Relaxed structures from a DFT study of S at the (11-23)[1-100] symmetric tilt grain boundary in hcp Ru

They can include metastable forms and reference structures, such as a clean host or a free molecule. Learned potentials proposed many of the starting structures, and made any amorphous part.

A periodic cell (156 Ru and 1 S atoms), relaxed in r2SCAN with the first 21 atoms held:
157
Lattice="7.0255 -5.8839 0 7.0255 5.8839 0 0 0 26.038" pbc="T T T"
Ru 4.684 -3.165 0
Ru 9.367 -3.165 0
Ru 7.025 2.719 0
Ru 1.209 0.243 0.578
Ru 5.892 0.243 0.578
Ru 10.576 0.243 0.578
Ru 6.915 -2.147 1.208
Ru 4.573 3.737 1.208
Ru 9.257 3.737 1.208
Ru 6.079 -4.632 1.687
Ru 3.737 1.252 1.687
Ru 8.42 1.252 1.687
Ru 7.972 -4.632 24.351
Ru 5.631 1.252 24.351
Ru 10.314 1.252 24.351
Ru 7.135 -2.147 24.83
Ru 4.794 3.737 24.83
Ru 9.478 3.737 24.83
Ru 3.475 0.243 25.46
Ru 8.159 0.243 25.46
Ru 12.842 0.243 25.46
Ru 4.517 -1.289 2.02
Ru 9.201 -1.289 2.021
Ru 6.86 4.593 2.017
Ru 8.406 -3.754 2.545
Ru 6.064 2.129 2.547
Ru 10.747 2.128 2.549
Ru 2.173 -0.329 3.068
Ru 6.856 -0.33 3.068
Ru 11.539 -0.329 3.068
Ru 6.069 -2.785 3.583
Ru 3.728 3.102 3.58
Ru 8.41 3.103 3.58
Ru 6.87 -5.271 4.06
Ru 4.53 0.61 4.062
Ru 9.211 0.612 4.064
Ru 3.736 -1.871 4.522
Ru 8.422 -1.867 4.52
Ru 6.08 4.015 4.515
Ru 2.177 1.549 5.009
Ru 6.859 1.548 5.01
Ru 11.54 1.551 5.014
Ru 1.404 -0.917 5.503
Ru 6.084 -0.923 5.507
Ru 10.77 -0.919 5.506
Ru 6.872 -3.399 5.987
Ru 4.536 2.48 5.987
Ru 9.215 2.487 5.998
Ru 3.745 0.006 6.481
Ru 8.426 0.013 6.487
Ru 13.104 -0.002 6.482
Ru 4.53 -2.477 6.973
Ru 9.206 -2.462 6.968
Ru 6.878 3.407 6.958
Ru 1.409 0.935 7.452
Ru 6.099 0.927 7.473
Ru 10.77 0.93 7.466
Ru 2.187 -1.537 7.947
Ru 6.873 -1.534 7.93
Ru 11.55 -1.532 7.946
Ru 6.096 -4.019 8.418
Ru 3.742 1.897 8.393
Ru 8.428 1.874 8.448
Ru 4.532 -0.586 8.927
Ru 9.213 -0.607 8.933
Ru 6.89 5.283 8.904
Ru 3.733 -3.076 9.412
Ru 8.433 -3.1 9.398
Ru 6.104 2.816 9.366
Ru 11.556 0.342 9.9
Ru 2.231 0.351 9.892
Ru 6.88 0.371 9.925
Ru 6.052 -2.171 10.326
Ru 10.774 -2.126 10.415
Ru 8.501 3.806 10.421
Ru 4.549 1.363 10.813
Ru 6.876 -4.653 10.879
Ru 9.216 1.29 10.958
Ru 8.494 -1.298 11.318
Ru 6.069 4.664 11.305
Ru 3.772 -1.202 11.375
Ru 4.558 -3.779 11.806
Ru 9.343 -3.786 11.799
Ru 7.008 2.298 11.765
S 6.402 -1.351 12.346
Ru 1.245 -0.301 12.363
Ru 10.58 -0.252 12.436
Ru 5.553 0.563 12.925
Ru 4.696 3.128 12.991
Ru 9.334 3.11 13.018
Ru 7.121 -3.266 13.098
Ru 12.872 -0.238 13.601
Ru 8.081 -0.118 13.574
Ru 3.3 -0.351 13.791
Ru 4.739 -3.797 14.255
Ru 9.459 -3.758 14.265
Ru 7.119 2.198 14.261
Ru 5.593 -1.302 14.735
Ru 10.28 -1.275 14.685
Ru 7.954 4.65 14.732
Ru 9.501 1.278 15.124
Ru 7.148 -4.613 15.228
Ru 4.783 1.228 15.21
Ru 3.273 -2.169 15.62
Ru 7.973 -2.147 15.599
Ru 5.592 3.736 15.606
Ru 7.175 0.318 16.128
Ru 11.839 0.299 16.13
Ru 2.466 0.315 16.177
Ru 7.96 2.78 16.647
Ru 5.597 -3.114 16.664
Ru 10.286 -3.094 16.657
Ru 4.832 -0.631 17.125
Ru 9.5 -0.616 17.117
Ru 7.155 5.254 17.142
Ru 7.957 -4.011 17.629
Ru 10.292 1.847 17.601
Ru 5.618 1.858 17.608
Ru 2.495 -1.553 18.096
Ru 11.858 -1.559 18.088
Ru 7.177 -1.55 18.078
Ru 3.279 0.917 18.587
Ru 7.952 0.914 18.574
Ru 12.634 0.911 18.585
Ru 4.828 -2.501 19.073
Ru 9.518 -2.489 19.073
Ru 7.178 3.393 19.077
Ru 0.94 -0.009 19.56
Ru 5.623 -0.015 19.553
Ru 10.306 -0.011 19.553
Ru 7.173 -3.417 20.049
Ru 4.836 2.471 20.049
Ru 9.516 2.467 20.047
Ru 3.28 -0.935 20.532
Ru 7.96 -0.934 20.53
Ru 12.646 -0.935 20.532
Ru 2.508 1.539 21.03
Ru 7.191 1.539 21.028
Ru 11.874 1.534 21.027
Ru 5.629 -1.877 21.521
Ru 10.312 -1.878 21.52
Ru 7.972 4.004 21.523
Ru 7.178 -5.285 21.975
Ru 4.839 0.601 21.975
Ru 9.52 0.598 21.975
Ru 7.98 -2.789 22.456
Ru 5.639 3.095 22.459
Ru 10.323 3.094 22.458
Ru 2.511 -0.335 22.97
Ru 7.196 -0.334 22.971
Ru 11.879 -0.335 22.972
Ru 5.647 -3.76 23.491
Ru 3.305 2.122 23.492
Ru 7.989 2.124 23.493
Ru 4.849 -1.294 24.02
Ru 9.535 -1.292 24.021
Ru 7.192 4.59 24.021

A slab (156 Ru and 1 S atoms, net moment 1.4 μB), relaxed in r2SCAN with the first 21 atoms held:
157
Lattice="7.0255 -5.8839 0 7.0255 5.8839 0 0 0 37.92" pbc="T T F"
Ru 7.97 -4.627 17.519
Ru 5.629 1.257 17.519
Ru 10.313 1.257 17.519
Ru 7.13 -2.144 17.993
Ru 4.789 3.74 17.993
Ru 9.473 3.74 17.993
Ru 3.472 0.247 18.628
Ru 8.156 0.247 18.628
Ru 12.84 0.247 18.628
Ru 4.683 -3.158 19.201
Ru 9.366 -3.158 19.201
Ru 7.024 2.726 19.201
Ru 1.205 0.25 19.782
Ru 5.889 0.25 19.782
Ru 10.573 0.25 19.782
Ru 6.915 -2.14 20.409
Ru 4.573 3.744 20.409
Ru 9.257 3.744 20.409
Ru 6.074 -4.626 20.891
Ru 3.732 1.258 20.891
Ru 8.415 1.258 20.891
S 9.258 -1.943 5.745
Ru 7.147 -2.782 6.487
Ru 4.943 3.119 6.455
Ru 9.539 3.109 6.498
Ru 7.928 -0.261 6.895
Ru 12.691 -0.278 6.943
Ru 3.278 -0.327 6.951
Ru 9.56 -3.705 7.324
Ru 7.185 2.193 7.345
Ru 4.849 -3.682 7.358
Ru 5.617 -1.205 7.759
Ru 10.337 -1.199 7.799
Ru 7.953 4.671 7.782
Ru 7.236 -4.606 8.259
Ru 4.862 1.281 8.256
Ru 9.553 1.272 8.277
Ru 3.303 -2.163 8.798
Ru 7.992 -2.149 8.783
Ru 5.638 3.742 8.782
Ru 2.502 0.314 9.264
Ru 7.176 0.337 9.276
Ru 11.878 0.333 9.261
Ru 5.636 -3.069 9.739
Ru 10.308 -3.068 9.738
Ru 7.976 2.804 9.746
Ru 4.864 -0.604 10.239
Ru 7.203 5.277 10.243
Ru 9.547 -0.604 10.251
Ru 7.977 -4.017 10.739
Ru 5.63 1.869 10.736
Ru 10.317 1.872 10.75
Ru 2.51 -1.545 11.234
Ru 7.2 -1.544 11.22
Ru 11.875 -1.545 11.23
Ru 3.3 0.925 11.7
Ru 7.981 0.929 11.704
Ru 12.666 0.93 11.704
Ru 4.858 -2.476 12.198
Ru 9.539 -2.478 12.2
Ru 7.196 3.409 12.202
Ru 0.957 0.013 12.696
Ru 5.641 0.012 12.696
Ru 10.322 0.015 12.7
Ru 7.192 -3.401 13.185
Ru 4.851 2.483 13.185
Ru 9.533 2.483 13.19
Ru 3.294 -0.925 13.673
Ru 7.976 -0.927 13.671
Ru 12.661 -0.926 13.669
Ru 2.521 1.547 14.162
Ru 7.203 1.545 14.161
Ru 11.887 1.547 14.165
Ru 5.639 -1.873 14.659
Ru 10.322 -1.873 14.659
Ru 7.98 4.013 14.661
Ru 7.189 -5.272 15.127
Ru 4.847 0.61 15.126
Ru 9.53 0.61 15.129
Ru 7.988 -2.78 15.605
Ru 5.646 3.105 15.607
Ru 10.329 3.105 15.607
Ru 2.513 -0.328 16.122
Ru 7.196 -0.328 16.123
Ru 11.88 -0.327 16.122
Ru 5.647 -3.753 16.641
Ru 3.305 2.132 16.64
Ru 7.989 2.131 16.642
Ru 4.848 -1.286 17.172
Ru 9.531 -1.286 17.171
Ru 7.189 4.597 17.17
Ru 4.514 -1.284 21.235
Ru 9.198 -1.284 21.236
Ru 6.855 4.6 21.236
Ru 8.397 -3.751 21.764
Ru 6.054 2.133 21.764
Ru 10.738 2.133 21.764
Ru 2.165 -0.324 22.285
Ru 6.849 -0.325 22.285
Ru 11.533 -0.325 22.285
Ru 6.061 -2.779 22.797
Ru 3.719 3.105 22.797
Ru 8.402 3.105 22.797
Ru 6.857 -5.274 23.284
Ru 4.515 0.61 23.284
Ru 9.199 0.61 23.283
Ru 3.724 -1.869 23.748
Ru 8.408 -1.869 23.748
Ru 6.066 4.015 23.748
Ru 2.16 1.55 24.238
Ru 6.844 1.55 24.238
Ru 11.527 1.55 24.238
Ru 1.385 -0.917 24.731
Ru 6.068 -0.917 24.731
Ru 10.752 -0.917 24.731
Ru 6.853 -3.392 25.218
Ru 4.511 2.492 25.218
Ru 9.195 2.492 25.218
Ru 3.724 0.007 25.717
Ru 8.407 0.007 25.717
Ru 13.091 0.007 25.717
Ru 4.51 -2.477 26.212
Ru 9.194 -2.477 26.213
Ru 6.852 3.407 26.213
Ru 1.381 0.932 26.687
Ru 6.065 0.932 26.687
Ru 10.749 0.932 26.687
Ru 2.16 -1.534 27.176
Ru 6.843 -1.534 27.176
Ru 11.527 -1.534 27.176
Ru 6.079 -4.006 27.674
Ru 3.737 1.878 27.674
Ru 8.421 1.878 27.674
Ru 4.506 -0.596 28.173
Ru 9.19 -0.596 28.173
Ru 6.848 5.287 28.173
Ru 3.713 -3.075 28.661
Ru 8.397 -3.075 28.661
Ru 6.055 2.809 28.661
Ru 2.178 0.325 29.123
Ru 6.861 0.325 29.123
Ru 11.545 0.325 29.123
Ru 6.092 -2.137 29.663
Ru 10.775 -2.137 29.664
Ru 8.433 3.747 29.664
Ru 6.817 -4.616 30.136
Ru 4.475 1.268 30.136
Ru 9.159 1.268 30.136
Ru 3.74 -1.195 30.556
Ru 8.424 -1.195 30.556
Ru 6.082 4.689 30.556
Ru 4.489 -3.706 30.973
Ru 9.173 -3.706 30.973
Ru 6.831 2.178 30.973
Ru 1.385 -0.274 31.426
Ru 6.069 -0.274 31.426
Ru 10.752 -0.274 31.426

A slab (156 Ru and 1 S atoms, net moment 1 μB), relaxed in r2SCAN with the first 21 atoms held:
157
Lattice="7.0255 -5.8839 0 7.0255 5.8839 0 0 0 37.92" pbc="T T F"
Ru 7.97 -4.627 17.519
Ru 5.629 1.257 17.519
Ru 10.313 1.257 17.519
Ru 7.13 -2.144 17.993
Ru 4.789 3.74 17.993
Ru 9.473 3.74 17.993
Ru 3.472 0.247 18.628
Ru 8.156 0.247 18.628
Ru 12.84 0.247 18.628
Ru 4.683 -3.158 19.201
Ru 9.366 -3.158 19.201
Ru 7.024 2.726 19.201
Ru 1.205 0.25 19.782
Ru 5.889 0.25 19.782
Ru 10.573 0.25 19.782
Ru 6.915 -2.14 20.409
Ru 4.573 3.744 20.409
Ru 9.257 3.744 20.409
Ru 6.074 -4.626 20.891
Ru 3.732 1.258 20.891
Ru 8.415 1.258 20.891
Ru 7.197 -2.757 6.491
Ru 4.855 3.127 6.491
Ru 9.539 3.127 6.491
Ru 3.278 -0.302 6.943
Ru 7.962 -0.302 6.943
Ru 12.645 -0.302 6.943
Ru 4.871 -3.678 7.36
Ru 9.554 -3.678 7.36
Ru 7.213 2.206 7.36
Ru 5.604 -1.213 7.781
Ru 10.288 -1.213 7.781
Ru 7.946 4.671 7.781
Ru 7.219 -4.616 8.257
Ru 4.878 1.268 8.257
Ru 9.561 1.268 8.257
Ru 3.307 -2.156 8.791
Ru 7.99 -2.157 8.791
Ru 5.649 3.727 8.791
Ru 2.5 0.327 9.254
Ru 7.184 0.327 9.254
Ru 11.867 0.327 9.254
Ru 5.635 -3.075 9.743
Ru 10.319 -3.075 9.743
Ru 7.977 2.809 9.743
Ru 4.867 -0.603 10.242
Ru 9.55 -0.603 10.242
Ru 7.208 5.281 10.242
Ru 7.973 -4.014 10.745
Ru 5.631 1.87 10.745
Ru 10.315 1.87 10.745
Ru 2.511 -1.544 11.229
Ru 7.194 -1.544 11.229
Ru 11.878 -1.544 11.229
Ru 3.299 0.928 11.701
Ru 7.982 0.928 11.701
Ru 12.666 0.928 11.701
Ru 4.856 -2.476 12.199
Ru 9.539 -2.476 12.199
Ru 7.197 3.408 12.199
Ru 0.956 0.012 12.697
Ru 5.64 0.012 12.697
Ru 10.323 0.012 12.697
Ru 7.192 -3.4 13.188
Ru 4.85 2.484 13.188
Ru 9.534 2.484 13.188
Ru 3.294 -0.926 13.672
Ru 7.977 -0.926 13.672
Ru 12.661 -0.926 13.672
Ru 2.52 1.545 14.162
Ru 7.204 1.546 14.162
Ru 11.887 1.545 14.162
Ru 5.639 -1.873 14.659
Ru 10.322 -1.873 14.659
Ru 7.98 4.011 14.659
Ru 7.189 -5.273 15.127
Ru 4.847 0.611 15.127
Ru 9.531 0.611 15.127
Ru 7.988 -2.779 15.607
Ru 5.646 3.105 15.607
Ru 10.33 3.105 15.607
Ru 2.512 -0.327 16.122
Ru 7.196 -0.327 16.122
Ru 11.88 -0.327 16.122
Ru 5.647 -3.752 16.641
Ru 3.305 2.131 16.642
Ru 7.989 2.131 16.642
Ru 4.848 -1.286 17.17
Ru 9.532 -1.286 17.171
Ru 7.19 4.598 17.17
Ru 4.513 -1.283 21.236
Ru 9.198 -1.284 21.234
Ru 6.856 4.599 21.236
Ru 8.396 -3.752 21.765
Ru 6.054 2.133 21.764
Ru 10.739 2.133 21.766
Ru 2.166 -0.326 22.285
Ru 6.849 -0.325 22.285
Ru 11.532 -0.325 22.284
Ru 6.061 -2.778 22.798
Ru 3.719 3.106 22.798
Ru 8.402 3.106 22.797
Ru 6.857 -5.274 23.284
Ru 4.515 0.61 23.282
Ru 9.198 0.611 23.285
Ru 3.725 -1.868 23.749
Ru 8.407 -1.868 23.748
Ru 6.066 4.017 23.745
Ru 2.161 1.551 24.238
Ru 6.844 1.551 24.237
Ru 11.528 1.552 24.239
Ru 1.387 -0.916 24.733
Ru 6.069 -0.918 24.732
Ru 10.751 -0.916 24.728
Ru 6.852 -3.393 25.221
Ru 4.51 2.493 25.217
Ru 9.194 2.493 25.218
Ru 3.726 0.008 25.718
Ru 8.405 0.006 25.716
Ru 13.091 0.006 25.714
Ru 4.509 -2.479 26.219
Ru 9.192 -2.478 26.215
Ru 6.853 3.405 26.209
Ru 1.384 0.931 26.69
Ru 6.066 0.936 26.685
Ru 10.745 0.933 26.687
Ru 2.167 -1.533 27.176
Ru 6.839 -1.538 27.185
Ru 11.525 -1.536 27.169
Ru 6.072 -4.008 27.676
Ru 3.733 1.877 27.678
Ru 8.423 1.878 27.677
Ru 4.499 -0.589 28.161
Ru 9.194 -0.595 28.174
Ru 6.853 5.291 28.167
Ru 3.727 -3.075 28.686
Ru 8.392 -3.07 28.66
Ru 6.059 2.81 28.661
Ru 2.165 0.319 29.137
Ru 6.877 0.339 29.102
Ru 11.553 0.299 29.095
Ru 6.088 -2.127 29.642
Ru 10.763 -2.151 29.665
Ru 8.429 3.748 29.651
Ru 6.813 -4.617 30.135
Ru 4.482 1.286 30.124
Ru 9.156 1.274 30.136
Ru 3.699 -1.189 30.586
Ru 8.423 -1.186 30.555
Ru 6.062 4.694 30.557
Ru 9.156 -3.699 30.972
Ru 6.848 2.198 30.98
Ru 4.512 -3.746 31.062
Ru 1.343 -0.276 31.436
Ru 10.776 -0.263 31.404
Ru 6.092 -0.239 31.445
S 4.896 -1.964 32.437

A slab (155 Ru and 1 S atoms, net moment 1.6 μB), relaxed in r2SCAN with the first 21 atoms held:
156
Lattice="7.0255 -5.8839 0 7.0255 5.8839 0 0 0 37.92" pbc="T T F"
Ru 7.97 -4.627 17.519
Ru 5.629 1.257 17.519
Ru 10.313 1.257 17.519
Ru 7.13 -2.144 17.993
Ru 4.789 3.74 17.993
Ru 9.473 3.74 17.993
Ru 3.472 0.247 18.628
Ru 8.156 0.247 18.628
Ru 12.84 0.247 18.628
Ru 4.683 -3.158 19.201
Ru 9.366 -3.158 19.201
Ru 7.024 2.726 19.201
Ru 1.205 0.25 19.782
Ru 5.889 0.25 19.782
Ru 10.573 0.25 19.782
Ru 6.915 -2.14 20.409
Ru 4.573 3.744 20.409
Ru 9.257 3.744 20.409
Ru 6.074 -4.626 20.891
Ru 3.732 1.258 20.891
Ru 8.415 1.258 20.891
Ru 7.197 -2.757 6.491
Ru 4.855 3.127 6.491
Ru 9.539 3.127 6.491
Ru 3.278 -0.302 6.943
Ru 7.962 -0.303 6.943
Ru 12.645 -0.302 6.943
Ru 4.871 -3.678 7.361
Ru 9.554 -3.678 7.36
Ru 7.213 2.206 7.361
Ru 5.604 -1.213 7.781
Ru 10.288 -1.213 7.781
Ru 7.946 4.671 7.781
Ru 7.219 -4.616 8.257
Ru 4.878 1.268 8.257
Ru 9.561 1.268 8.257
Ru 3.307 -2.157 8.791
Ru 7.99 -2.157 8.791
Ru 5.649 3.727 8.791
Ru 2.5 0.327 9.254
Ru 7.184 0.327 9.254
Ru 11.867 0.327 9.254
Ru 5.635 -3.075 9.743
Ru 10.319 -3.075 9.743
Ru 7.977 2.809 9.743
Ru 4.867 -0.603 10.242
Ru 9.55 -0.603 10.242
Ru 7.208 5.281 10.242
Ru 7.973 -4.014 10.745
Ru 5.631 1.87 10.745
Ru 10.315 1.87 10.745
Ru 2.511 -1.544 11.229
Ru 7.194 -1.544 11.229
Ru 11.878 -1.544 11.229
Ru 3.299 0.928 11.702
Ru 7.982 0.928 11.701
Ru 12.666 0.928 11.702
Ru 4.856 -2.476 12.199
Ru 9.539 -2.476 12.199
Ru 7.197 3.408 12.199
Ru 0.956 0.012 12.698
Ru 5.64 0.013 12.698
Ru 10.323 0.012 12.697
Ru 7.192 -3.4 13.188
Ru 4.85 2.484 13.188
Ru 9.534 2.484 13.188
Ru 3.294 -0.926 13.672
Ru 7.977 -0.926 13.672
Ru 12.661 -0.926 13.672
Ru 2.52 1.545 14.162
Ru 7.204 1.546 14.162
Ru 11.887 1.545 14.162
Ru 5.639 -1.873 14.659
Ru 10.322 -1.873 14.659
Ru 7.98 4.011 14.659
Ru 7.189 -5.273 15.127
Ru 4.847 0.611 15.128
Ru 9.531 0.611 15.127
Ru 7.987 -2.779 15.607
Ru 5.646 3.104 15.607
Ru 10.33 3.105 15.607
Ru 2.513 -0.327 16.122
Ru 7.196 -0.327 16.122
Ru 11.88 -0.327 16.122
Ru 5.647 -3.753 16.642
Ru 3.305 2.131 16.642
Ru 7.989 2.131 16.642
Ru 4.848 -1.286 17.171
Ru 9.532 -1.285 17.171
Ru 7.19 4.598 17.17
Ru 4.513 -1.283 21.235
Ru 9.198 -1.286 21.237
Ru 6.856 4.599 21.234
Ru 8.396 -3.751 21.765
Ru 6.055 2.134 21.766
Ru 10.739 2.133 21.763
Ru 2.164 -0.322 22.284
Ru 6.85 -0.325 22.283
Ru 11.533 -0.327 22.284
Ru 6.06 -2.783 22.802
Ru 3.719 3.104 22.799
Ru 8.4 3.107 22.794
Ru 6.854 -5.266 23.284
Ru 4.516 0.611 23.285
Ru 9.198 0.609 23.282
Ru 3.723 -1.866 23.746
Ru 8.41 -1.869 23.747
Ru 6.065 4.019 23.744
Ru 2.16 1.549 24.24
Ru 6.844 1.551 24.238
Ru 11.526 1.555 24.239
Ru 1.38 -0.917 24.73
Ru 6.069 -0.914 24.733
Ru 10.752 -0.918 24.73
Ru 6.851 -3.39 25.221
Ru 4.509 2.481 25.227
Ru 9.198 2.489 25.214
Ru 3.722 0.005 25.715
Ru 8.406 0.009 25.711
Ru 13.085 0 25.722
Ru 4.514 -2.48 26.203
Ru 9.187 -2.476 26.213
Ru 6.846 3.409 26.207
Ru 1.383 0.931 26.694
Ru 6.066 0.937 26.693
Ru 10.749 0.932 26.691
Ru 2.16 -1.542 27.172
Ru 6.848 -1.53 27.18
Ru 11.527 -1.526 27.182
Ru 6.082 -3.992 27.699
Ru 3.729 1.881 27.678
Ru 8.403 1.864 27.658
Ru 4.5 -0.586 28.171
Ru 9.196 -0.593 28.157
Ru 6.846 5.286 28.155
Ru 3.718 -3.06 28.639
Ru 6.059 2.802 28.65
Ru 8.4 -3.071 28.66
Ru 2.15 0.34 29.144
Ru 11.546 0.328 29.139
Ru 6.835 0.353 29.16
Ru 6.045 -2.125 29.631
Ru 8.441 3.738 29.639
Ru 10.746 -2.145 29.685
Ru 4.508 1.275 30.069
Ru 9.19 1.266 30.119
Ru 6.816 -4.629 30.174
Ru 3.667 -1.222 30.533
Ru 6.079 4.653 30.534
Ru 8.488 -1.184 30.574
Ru 4.425 -3.682 30.976
Ru 9.186 -3.743 30.989
Ru 6.868 2.196 30.953
Ru 1.376 -0.379 31.448
Ru 10.781 -0.276 31.445
S 7.079 -2.784 31.686

A slab (155 Ru and 1 S atoms, net moment 0.5 μB), relaxed in r2SCAN with the first 21 atoms held:
156
Lattice="7.0255 -5.8839 0 7.0255 5.8839 0 0 0 37.92" pbc="T T F"
Ru 7.97 -4.627 17.519
Ru 5.629 1.257 17.519
Ru 10.313 1.257 17.519
Ru 7.13 -2.144 17.993
Ru 4.789 3.74 17.993
Ru 9.473 3.74 17.993
Ru 3.472 0.247 18.628
Ru 8.156 0.247 18.628
Ru 12.84 0.247 18.628
Ru 4.683 -3.158 19.201
Ru 9.366 -3.158 19.201
Ru 7.024 2.726 19.201
Ru 1.205 0.25 19.782
Ru 5.889 0.25 19.782
Ru 10.573 0.25 19.782
Ru 6.915 -2.14 20.409
Ru 4.573 3.744 20.409
Ru 9.257 3.744 20.409
Ru 6.074 -4.626 20.891
Ru 3.732 1.258 20.891
Ru 8.415 1.258 20.891
Ru 7.197 -2.757 6.491
Ru 4.855 3.127 6.491
Ru 9.539 3.127 6.491
Ru 3.278 -0.302 6.943
Ru 7.962 -0.303 6.943
Ru 12.645 -0.303 6.943
Ru 4.871 -3.678 7.36
Ru 9.555 -3.678 7.36
Ru 7.213 2.206 7.36
Ru 5.604 -1.213 7.781
Ru 10.288 -1.213 7.781
Ru 7.946 4.671 7.781
Ru 7.22 -4.616 8.257
Ru 4.878 1.268 8.257
Ru 9.562 1.268 8.257
Ru 3.307 -2.157 8.791
Ru 7.991 -2.157 8.791
Ru 5.649 3.727 8.791
Ru 2.5 0.327 9.254
Ru 7.184 0.327 9.254
Ru 11.868 0.327 9.254
Ru 5.635 -3.075 9.743
Ru 10.319 -3.075 9.743
Ru 7.977 2.809 9.743
Ru 4.867 -0.603 10.242
Ru 9.55 -0.603 10.242
Ru 7.209 5.281 10.242
Ru 7.973 -4.014 10.745
Ru 5.631 1.87 10.745
Ru 10.315 1.87 10.745
Ru 2.511 -1.544 11.229
Ru 7.195 -1.544 11.229
Ru 11.878 -1.544 11.229
Ru 3.299 0.928 11.701
Ru 7.982 0.928 11.701
Ru 12.666 0.928 11.701
Ru 4.856 -2.476 12.199
Ru 9.539 -2.476 12.199
Ru 7.198 3.408 12.199
Ru 0.956 0.012 12.697
Ru 5.64 0.012 12.697
Ru 10.324 0.012 12.697
Ru 7.192 -3.4 13.188
Ru 4.851 2.484 13.188
Ru 9.534 2.484 13.188
Ru 3.294 -0.926 13.672
Ru 7.978 -0.926 13.672
Ru 12.661 -0.926 13.672
Ru 2.52 1.545 14.162
Ru 7.204 1.545 14.162
Ru 11.887 1.545 14.162
Ru 5.639 -1.873 14.659
Ru 10.322 -1.874 14.659
Ru 7.981 4.011 14.659
Ru 7.189 -5.273 15.127
Ru 4.847 0.611 15.127
Ru 9.531 0.611 15.127
Ru 7.988 -2.779 15.607
Ru 5.646 3.104 15.607
Ru 10.33 3.105 15.607
Ru 2.513 -0.327 16.122
Ru 7.197 -0.327 16.122
Ru 11.88 -0.327 16.122
Ru 5.647 -3.752 16.641
Ru 3.306 2.131 16.642
Ru 7.989 2.131 16.642
Ru 4.848 -1.286 17.171
Ru 9.532 -1.286 17.17
Ru 7.19 4.598 17.17
Ru 4.514 -1.284 21.235
Ru 9.197 -1.284 21.236
Ru 6.855 4.6 21.234
Ru 8.397 -3.75 21.762
Ru 6.054 2.133 21.764
Ru 10.738 2.134 21.764
Ru 2.164 -0.325 22.285
Ru 6.849 -0.326 22.287
Ru 11.531 -0.324 22.283
Ru 6.06 -2.78 22.8
Ru 3.719 3.104 22.797
Ru 8.401 3.105 22.796
Ru 6.856 -5.27 23.283
Ru 4.514 0.608 23.285
Ru 9.197 0.61 23.283
Ru 3.724 -1.867 23.746
Ru 8.408 -1.87 23.749
Ru 6.064 4.017 23.745
Ru 2.16 1.549 24.237
Ru 6.843 1.552 24.237
Ru 11.527 1.552 24.237
Ru 1.383 -0.917 24.728
Ru 6.07 -0.916 24.737
Ru 10.75 -0.918 24.727
Ru 6.853 -3.391 25.223
Ru 4.51 2.487 25.215
Ru 9.195 2.491 25.213
Ru 3.725 0.006 25.723
Ru 8.402 0.004 25.718
Ru 13.09 0.003 25.719
Ru 4.513 -2.479 26.21
Ru 9.189 -2.479 26.212
Ru 6.848 3.411 26.21
Ru 1.383 0.933 26.692
Ru 6.063 0.934 26.689
Ru 10.745 0.933 26.676
Ru 2.157 -1.535 27.174
Ru 6.839 -1.533 27.202
Ru 11.528 -1.534 27.169
Ru 6.076 -4 27.684
Ru 3.732 1.881 27.663
Ru 8.419 1.883 27.656
Ru 4.505 -0.593 28.176
Ru 9.182 -0.594 28.171
Ru 6.852 5.286 28.161
Ru 3.719 -3.065 28.654
Ru 8.395 -3.085 28.672
Ru 6.058 2.812 28.657
Ru 2.174 0.318 29.134
Ru 6.857 0.348 29.135
Ru 11.534 0.321 29.109
Ru 10.727 -2.131 29.649
Ru 6.096 -2.143 29.698
Ru 8.455 3.734 29.662
Ru 6.801 -4.631 30.144
Ru 4.453 1.307 30.108
Ru 9.198 1.273 30.106
Ru 8.499 -1.22 30.532
Ru 6.06 4.669 30.549
Ru 3.704 -1.248 30.555
Ru 9.155 -3.729 30.984
Ru 11.51 2.115 30.965
Ru 6.887 2.226 30.98
S 5.875 -0.259 31.238
Ru 1.327 -0.287 31.433
Ru 10.804 -0.291 31.435
